Relaxed structures: Pm-3m NiAl(110) on Pnma LaYO3(001)

9 cells of NiAl(110) on 2 of LaYO3(001), with [2-21] along [010]; the film is strained by +0.2% and −1.0% in the plane and +0.2% along its normal. The learned potential PET-MAD placed the film on the substrate, for up to three pairs of terminations. DFT then relaxed up to 6 Å on each side of the interface, with the rest of the substrate held and the rest of the film rigid, and the same atoms of each slab alone.

The strained slab of Pm-3m NiAl(110) alone (54 Al and 54 Ni atoms), relaxed in r2SCAN+rVV10:
108
Lattice="0 8.4871 0 -12.1492 0 0 0 0 24" pbc="T T F"
Al -7.072 0.433 6.839
Al -9.772 1.376 6.839
Al -0.323 2.319 6.839
Al -3.022 3.262 6.839
Al -5.722 4.205 6.839
Al -8.422 5.148 6.839
Al -11.122 6.091 6.839
Al -1.673 7.034 6.839
Al -4.372 7.977 6.839
Ni -2.347 0.904 7.043
Ni -5.047 1.847 7.043
Ni -7.747 2.79 7.043
Ni -10.447 3.733 7.043
Ni -0.997 4.676 7.043
Ni -3.697 5.619 7.043
Ni -6.397 6.562 7.043
Ni -9.097 7.505 7.043
Ni -11.797 8.448 7.043
Al -0.998 0.432 8.955
Ni -8.422 0.904 8.967
Al -3.697 1.375 8.955
Ni -11.122 1.847 8.967
Al -6.397 2.318 8.955
Ni -1.673 2.79 8.967
Al -9.097 3.261 8.955
Ni -4.372 3.733 8.967
Al -11.797 4.204 8.955
Ni -7.072 4.676 8.967
Al -2.348 5.147 8.955
Ni -9.772 5.619 8.967
Al -5.047 6.09 8.955
Ni -0.323 6.562 8.967
Al -7.747 7.033 8.955
Ni -3.022 7.505 8.967
Al -10.447 7.976 8.955
Ni -5.722 8.448 8.967
Al -7.072 0.432 10.986
Ni -2.348 0.904 10.974
Al -9.772 1.375 10.986
Ni -5.047 1.847 10.974
Al -0.323 2.318 10.986
Ni -7.747 2.79 10.974
Al -3.023 3.261 10.986
Ni -10.447 3.732 10.974
Al -5.722 4.204 10.986
Ni -0.998 4.676 10.974
Al -8.422 5.147 10.986
Ni -3.697 5.619 10.974
Al -11.122 6.09 10.986
Ni -6.397 6.561 10.974
Al -1.673 7.033 10.986
Ni -9.097 7.505 10.974
Al -4.372 7.976 10.986
Ni -11.797 8.448 10.974
Al -0.998 0.432 13.003
Ni -8.422 0.903 13.011
Al -3.698 1.375 13.003
Ni -11.122 1.846 13.011
Al -6.397 2.318 13.003
Ni -1.672 2.789 13.011
Al -9.097 3.261 13.003
Ni -4.372 3.732 13.011
Al -11.797 4.204 13.003
Ni -7.072 4.675 13.011
Al -2.348 5.147 13.003
Ni -9.772 5.618 13.011
Al -5.048 6.09 13.003
Ni -0.323 6.561 13.011
Al -7.747 7.033 13.003
Ni -3.022 7.504 13.011
Al -10.447 7.976 13.003
Ni -5.722 8.447 13.011
Al -7.073 0.432 15.034
Ni -2.349 0.904 14.981
Al -9.773 1.375 15.034
Ni -5.048 1.847 14.981
Al -0.323 2.318 15.034
Ni -7.748 2.79 14.981
Al -3.023 3.261 15.034
Ni -10.448 3.733 14.981
Al -5.723 4.205 15.034
Ni -0.999 4.676 14.981
Al -8.423 5.147 15.034
Ni -3.698 5.619 14.981
Al -11.123 6.09 15.034
Ni -6.398 6.562 14.981
Al -1.673 7.034 15.034
Ni -9.098 7.505 14.981
Al -4.373 7.977 15.034
Ni -11.798 8.448 14.981
Ni -8.421 0.907 16.956
Ni -11.121 1.85 16.956
Ni -1.671 2.793 16.956
Ni -4.371 3.737 16.956
Ni -7.071 4.679 16.956
Ni -9.771 5.622 16.956
Ni -0.322 6.566 16.956
Ni -3.021 7.508 16.956
Ni -5.721 8.451 16.956
Al -0.997 0.436 17.102
Al -3.697 1.379 17.102
Al -6.397 2.323 17.102
Al -9.097 3.266 17.102
Al -11.797 4.209 17.102
Al -2.347 5.152 17.102
Al -5.047 6.095 17.102
Al -7.747 7.038 17.102
Al -10.447 7.981 17.102
